Relaxed surfaces of Ca2CuO3 (Immm)

Miller indices refer to the conventional cell with roughly a = 3.3 Å, b = 3.8 Å, c = 12.2 Å. A slab's termination, or an adsorbate's site, needn't be the most stable one. Unless it was free, the lattice is the bulk crystal's, which may come from another functional.

A (001) slab (8 Ca, 4 Cu and 12 O atoms), relaxed in r2SCAN:
24
Lattice="4.979 0 0 -0.7429 4.9241 0 0 0 24.9854" pbc="T T F"
O 0 0 7.51
O 2.118 2.462 7.51
Ca 2.49 0 7.664
Ca -0.371 2.462 7.664
Cu 0 0 9.449
O 3.549 1.231 9.44
Cu 2.118 2.462 9.449
O 0.688 3.693 9.44
Ca 2.49 0 11.277
Ca -0.371 2.462 11.277
O 0 0 11.405
O 2.118 2.462 11.405
O 2.49 0 13.58
O -0.371 2.462 13.58
Ca 0 0 13.709
Ca 2.118 2.462 13.709
Cu 2.49 0 15.536
O 1.059 1.231 15.545
Cu -0.371 2.462 15.536
O 3.177 3.693 15.545
Ca 0 0 17.322
Ca 2.118 2.462 17.322
O 2.49 0 17.475
O -0.371 2.462 17.475

A (110) slab (24 Ca, 12 Cu and 36 O atoms), relaxed in r2SCAN:
72
Lattice="6.5617 0 0 -2.7824 9.2147 0 0 0 29.79" pbc="T T F"
O 2.386 5.743 7.769
Cu 1.08 2.656 8.742
O -0.669 3.268 8.744
Ca 3.775 4.398 8.706
Ca 0.441 5.735 8.715
Cu 2.995 7.248 8.67
Ca 4.913 1.127 8.841
O 2.767 1.881 8.756
Ca -0.86 8.861 8.828
O -1.699 6.578 8.857
O 1.199 8.089 8.853
O 3.571 8.719 9.793
O 1.614 3.965 10.09
Cu 0.286 0.71 11.16
O 5.007 1.437 11.19
Ca 2.868 2.315 11.216
Ca -0.458 3.675 11.191
O 3.946 4.575 11.201
Cu 2.179 5.298 11.218
O 0.418 6.021 11.235
Ca -1.746 6.926 11.17
Ca 1.477 8.298 11.187
O -0.687 9.142 11.215
O 2.743 6.638 12.402
O 0.802 1.992 12.457
Ca 2.103 0.337 13.652
Ca 5.298 1.718 13.652
O 3.165 2.596 13.663
Cu 1.358 3.332 13.667
O -0.442 4.082 13.664
Ca 3.998 4.954 13.67
Ca 0.636 6.335 13.671
O -1.504 7.209 13.679
Cu 3.267 7.945 13.667
O 1.473 8.674 13.672
O 0.021 0.051 14.895
O 1.911 4.658 14.895
O 2.348 0.642 16.118
Cu 0.554 1.371 16.123
O 5.325 2.108 16.111
Ca 3.186 2.982 16.118
Ca -0.177 4.362 16.12
O 4.263 5.234 16.126
Cu 2.463 5.985 16.123
O 0.656 6.72 16.127
Ca -1.477 7.598 16.138
Ca 1.718 8.979 16.138
O 3.019 7.324 17.333
O 1.078 2.678 17.388
O 4.509 0.175 18.574
Ca 2.344 1.018 18.603
Ca 5.567 2.39 18.62
O 3.403 3.295 18.555
Cu 1.642 4.019 18.572
O -0.125 4.742 18.589
Ca 4.279 5.641 18.599
Ca 0.953 7.001 18.574
O -1.186 7.88 18.599
Cu 3.535 8.606 18.63
O 2.207 5.351 19.7
O 0.25 0.597 19.997
O 2.622 1.228 20.937
O 5.521 2.739 20.933
Ca -1.092 8.19 20.949
Ca 4.681 0.455 20.962
O 4.49 6.048 21.046
Cu 2.741 6.661 21.047
O 1.054 7.435 21.033
Cu 0.826 2.068 21.12
Ca 3.38 3.581 21.074
Ca 0.046 4.918 21.084
O 1.435 3.574 22.021

A (112) slab (24 Ca, 12 Cu and 36 O atoms), relaxed in r2SCAN:
72
Lattice="6.5617 0 0 0.5637 9.9421 0 0 0 28.7093" pbc="T T F"
O 5.615 7.311 7.529
Cu 0.556 8.14 7.834
Ca 6.069 5.209 8.167
Ca 5.775 0.862 8.282
O 5.638 2.994 8.419
O 1.938 9.015 8.6
O 1.6 4.279 8.772
Ca 3.984 8.023 8.893
O 3.753 0.528 9.127
Ca 3.583 3.167 9.166
O 3.904 5.53 9.247
Cu 1.913 0.58 9.702
Cu 2.141 5.651 9.797
Ca 0.32 3.208 10.41
O 0.087 0.738 10.455
O 0.38 5.787 10.481
Ca 0.683 8.258 10.593
O 2.396 1.999 10.925
O 2.669 6.992 10.966
O 5.064 8.301 11.347
Ca 4.486 0.877 11.356
O 4.747 3.326 11.396
Ca 4.787 5.862 11.389
Cu 2.953 3.421 12.084
Cu 3.277 8.421 12.061
Ca 1.149 1.07 12.737
O 1.161 3.547 12.803
Ca 1.438 6.004 12.773
O 1.476 8.549 12.805
O 3.503 4.839 13.226
O 3.81 9.815 13.208
O 5.571 1.164 13.648
O 5.868 6.139 13.629
Ca 5.586 3.658 13.655
Ca 5.885 8.647 13.685
Cu 3.779 1.274 14.355
Cu 4.061 6.245 14.355
Ca 2.238 3.843 15.025
O 1.987 1.384 15.061
O 2.254 6.351 15.081
Ca 2.537 8.832 15.054
O 4.312 2.675 15.502
O 4.619 7.651 15.483
O 6.646 3.941 15.905
Ca 6.684 6.486 15.936
O 6.962 8.943 15.907
Ca 6.41 1.478 15.972
Cu 4.846 4.069 16.648
Cu 5.17 9.069 16.626
Ca 3.335 6.628 17.321
O 3.375 9.164 17.313
Ca 3.072 1.671 17.353
O 3.058 4.189 17.362
O 5.454 5.498 17.743
O 5.162 0.549 17.784
Ca 0.878 4.232 18.117
O 1.181 6.703 18.228
O 0.91 1.81 18.254
Ca 1.241 9.282 18.3
Cu 5.981 6.839 18.913
Cu 5.646 1.968 19.007
O 4.218 6.96 19.462
Ca 4.54 9.323 19.543
O 3.805 2.02 19.583
Ca 4.138 4.467 19.816
O 6.522 8.211 19.937
O 6.185 3.475 20.11
O 2.484 9.496 20.291
Ca 1.784 1.686 20.427
Ca 2.053 7.281 20.542
Cu 1.005 4.35 20.875
O 2.507 5.179 21.18
